Relaxed structures from a DFT study of P substituting for Si at the (011) twin boundary in MnP-type NiSi

They can include metastable forms and reference structures, such as a clean host or a free molecule. Learned potentials proposed many of the starting structures, and made any amorphous part.

A bicrystal and its third vector (Ni80PSi79), relaxed in r2SCAN:
160
Lattice="5.111 6.4961 -0.0028 -5.111 6.4961 -0.0001 -0.0078 -0.0064 28.7392" pbc="T T T"
Ni 1.278 2.077 0
Ni -1.278 2.724 0.003
Ni -1.278 5.325 0.003
Ni 3.833 5.325 0
Ni -3.834 5.973 0.003
Ni 1.277 5.973 0
Ni 1.277 8.573 0
Ni -1.278 9.221 0.001
Si 0.4 4.001 0.949
Si -0.401 7.25 0.95
Si -0.401 0.754 0.953
Si 0.401 10.498 0.95
Si -2.846 5.531 1.962
Si 2.266 5.531 1.959
Si -2.266 8.779 1.959
Si 2.844 8.779 1.959
Ni -1.219 4.204 2.688
Ni -3.893 7.452 2.684
Ni 1.218 7.451 2.686
Ni -1.219 10.699 2.685
Ni 1.315 3.654 3.069
Ni -1.316 6.902 3.069
Ni 3.795 6.902 3.07
Ni 1.315 10.15 3.07
Si -0.348 2.335 3.843
Si 0.347 5.583 3.842
Si -0.348 8.831 3.843
Si 0.347 12.08 3.84
Si -2.189 3.987 4.791
Si 2.92 3.987 4.788
Si -2.923 7.236 4.787
Si 2.187 7.236 4.788
Ni 1.238 2.689 5.583
Ni -1.241 5.937 5.586
Ni 3.869 5.937 5.584
Ni 1.24 9.186 5.588
Ni -1.319 2.103 5.928
Ni -3.795 5.352 5.928
Ni 1.315 5.352 5.929
Ni -1.319 8.601 5.928
Si 0.361 0.804 6.7
Si -0.364 4.051 6.705
Si 0.361 7.301 6.702
Si -0.364 10.55 6.698
Si -2.196 5.693 7.664
Si 2.916 5.691 7.666
Si -2.923 8.942 7.664
Si 2.195 8.941 7.668
Ni 1.235 4.395 8.449
Ni -1.242 7.645 8.44
Ni 3.869 7.637 8.444
Ni 1.239 10.885 8.442
Ni -1.315 3.81 8.792
Ni -3.796 7.05 8.781
Ni 1.317 7.057 8.786
Ni -1.313 10.301 8.779
Si 0.364 2.498 9.568
Si -0.378 5.773 9.562
Si 0.367 9.005 9.585
Si -0.368 12.251 9.58
Si -2.903 4.158 10.53
Si 2.218 4.164 10.512
Si -2.214 7.412 10.531
Si 2.902 7.416 10.536
Ni -1.225 2.85 11.33
Ni -3.868 6.091 11.306
Ni 1.234 6.076 11.308
Ni -1.249 9.34 11.307
Ni 1.318 2.318 11.691
Ni -1.306 5.527 11.69
Ni 3.764 5.539 11.683
Ni 1.339 8.792 11.693
Si -0.288 0.95 12.431
P 0.305 4.224 12.367
Si -0.302 7.476 12.415
Si 0.29 10.715 12.409
Si -2.96 5.74 13.428
Si 2.164 5.767 13.422
Si -2.16 8.979 13.431
Si 2.95 8.973 13.444
Ni 1.245 3.807 14.306
Ni -1.292 4.413 14.392
Ni -1.288 7.017 14.377
Ni 3.833 7.014 14.391
Ni -3.842 7.666 14.379
Ni 1.262 7.664 14.369
Ni 1.268 10.261 14.369
Ni -1.292 10.911 14.359
Si -0.391 2.495 15.339
Si 0.388 5.746 15.332
Si -0.415 8.99 15.325
Si 0.393 12.227 15.328
Si -2.853 4.199 16.333
Si 2.233 4.178 16.301
Si -2.279 7.444 16.339
Si 2.832 7.448 16.341
Ni 3.866 5.518 17.046
Ni 1.204 2.256 17.091
Ni -1.229 5.525 17.068
Ni 1.203 8.776 17.057
Ni -1.329 2.825 17.449
Ni 1.3 6.068 17.441
Ni -1.337 9.326 17.437
Ni -3.81 6.069 17.451
Si -0.371 0.884 18.22
Si 0.339 4.137 18.214
Si -0.361 7.397 18.216
Si 0.326 10.64 18.213
Si -2.201 5.74 19.168
Si 2.908 5.737 19.157
Si -2.933 8.986 19.175
Si 2.173 8.989 19.161
Ni -1.255 3.789 19.961
Ni -3.885 7.037 19.96
Ni 1.226 7.038 19.957
Ni -1.254 10.286 19.959
Ni 1.304 4.377 20.297
Ni -1.33 7.621 20.306
Ni 3.777 7.621 20.302
Ni 1.301 10.872 20.298
Si 0.346 2.429 21.075
Si -0.376 5.673 21.077
Si 0.349 8.924 21.074
Si -0.378 12.171 21.074
Si -2.209 4.039 22.042
Si 2.901 4.037 22.04
Si -2.934 7.287 22.041
Si 2.177 7.285 22.04
Ni -1.254 2.09 22.817
Ni -3.888 5.339 22.816
Ni 1.223 5.338 22.814
Ni -1.253 8.586 22.816
Ni 1.299 2.675 23.157
Ni -1.33 5.924 23.157
Ni 3.781 5.924 23.155
Ni 1.3 9.172 23.154
Si 0.352 0.726 23.952
Si -0.383 3.974 23.955
Si 0.352 7.222 23.951
Si -0.382 10.47 23.952
Si -2.919 5.571 24.901
Si 2.193 5.571 24.899
Si -2.224 8.819 24.9
Si 2.886 8.819 24.899
Ni 1.224 3.641 25.671
Ni -1.256 6.89 25.67
Ni 3.855 6.889 25.671
Ni 1.225 10.137 25.671
Ni -1.353 4.19 26.057
Ni -3.79 7.439 26.056
Ni 1.321 7.438 26.055
Ni -1.353 10.687 26.054
Si -0.306 2.27 26.783
Si 0.273 5.518 26.78
Si -0.305 8.767 26.78
Si 0.274 12.014 26.78
Si -2.972 3.989 27.793
Si 2.139 3.989 27.79
Si -2.17 7.237 27.79
Si 2.94 7.237 27.79

A bicrystal and its third vector (Ni40PSi39), relaxed in r2SCAN:
80
Lattice="5.111 0 -0.0025 0 6.4961 -0.0044 -0.0139 -0.0195 28.7545" pbc="T T T"
Ni 1.28 2.08 0.001
Ni 3.835 2.726 0
Ni 3.835 5.328 0.001
Ni 1.279 5.974 -0.002
Si 0.402 4.004 0.95
Si 4.712 0.757 0.95
Si 2.848 2.287 1.96
Si 2.268 5.536 1.959
Ni 1.221 0.96 2.687
Ni 3.895 4.209 2.688
Ni 3.798 0.411 3.07
Ni 1.317 3.659 3.07
Si 4.766 2.34 3.843
Si 0.351 5.589 3.842
Si 2.191 0.743 4.789
Si 2.923 3.991 4.79
Ni 1.242 2.692 5.587
Ni 3.872 5.94 5.583
Ni 3.795 2.107 5.929
Ni 1.318 5.356 5.931
Si 0.363 0.807 6.703
Si 4.75 4.055 6.702
Si 2.196 2.451 7.668
Si 2.918 5.696 7.663
Ni 3.871 1.15 8.446
Ni 1.241 4.395 8.452
Ni 1.322 0.559 8.786
Ni 3.803 3.811 8.787
Si 0.369 2.501 9.575
Si 4.737 5.775 9.562
Si 2.903 0.922 10.544
Si 2.223 4.16 10.517
Ni 3.883 2.851 11.336
Ni 1.243 6.076 11.313
Ni 1.327 2.318 11.702
Ni 3.801 5.525 11.691
Si 4.816 0.965 12.436
P 0.316 4.229 12.364
Si 2.164 5.759 13.43
Si 2.95 2.467 13.459
Ni 1.239 3.797 14.307
Ni 3.825 0.511 14.399
Ni 1.256 1.163 14.378
Ni 3.804 4.405 14.397
Si 4.711 2.489 15.344
Si 0.383 5.731 15.343
Si 2.223 4.156 16.308
Si 2.82 0.928 16.351
Ni 1.19 2.235 17.101
Ni 3.856 5.496 17.059
Ni 3.764 2.806 17.445
Ni 1.287 6.039 17.454
Si 4.726 0.864 18.226
Si 0.32 4.114 18.221
Si 2.167 2.466 19.184
Si 2.899 5.712 19.169
Ni 1.214 0.516 19.967
Ni 3.845 3.764 19.969
Ni 3.768 1.097 20.317
Ni 1.291 4.352 20.305
Si 0.335 2.404 21.086
Si 4.723 5.648 21.086
Si 2.889 4.009 22.049
Si 2.165 0.763 22.051
Ni 3.846 2.063 22.827
Ni 1.212 5.312 22.824
Ni 1.288 2.647 23.168
Ni 3.77 5.896 23.166
Si 0.34 0.699 23.964
Si 4.719 3.948 23.963
Si 2.876 2.297 24.912
Si 2.18 5.545 24.91
Ni 3.844 0.368 25.684
Ni 1.214 3.616 25.685
Ni 1.31 0.917 26.067
Ni 3.747 4.166 26.064
Si 4.793 2.246 26.793
Si 0.264 5.493 26.793
Si 2.93 0.717 27.804
Si 2.13 3.964 27.804
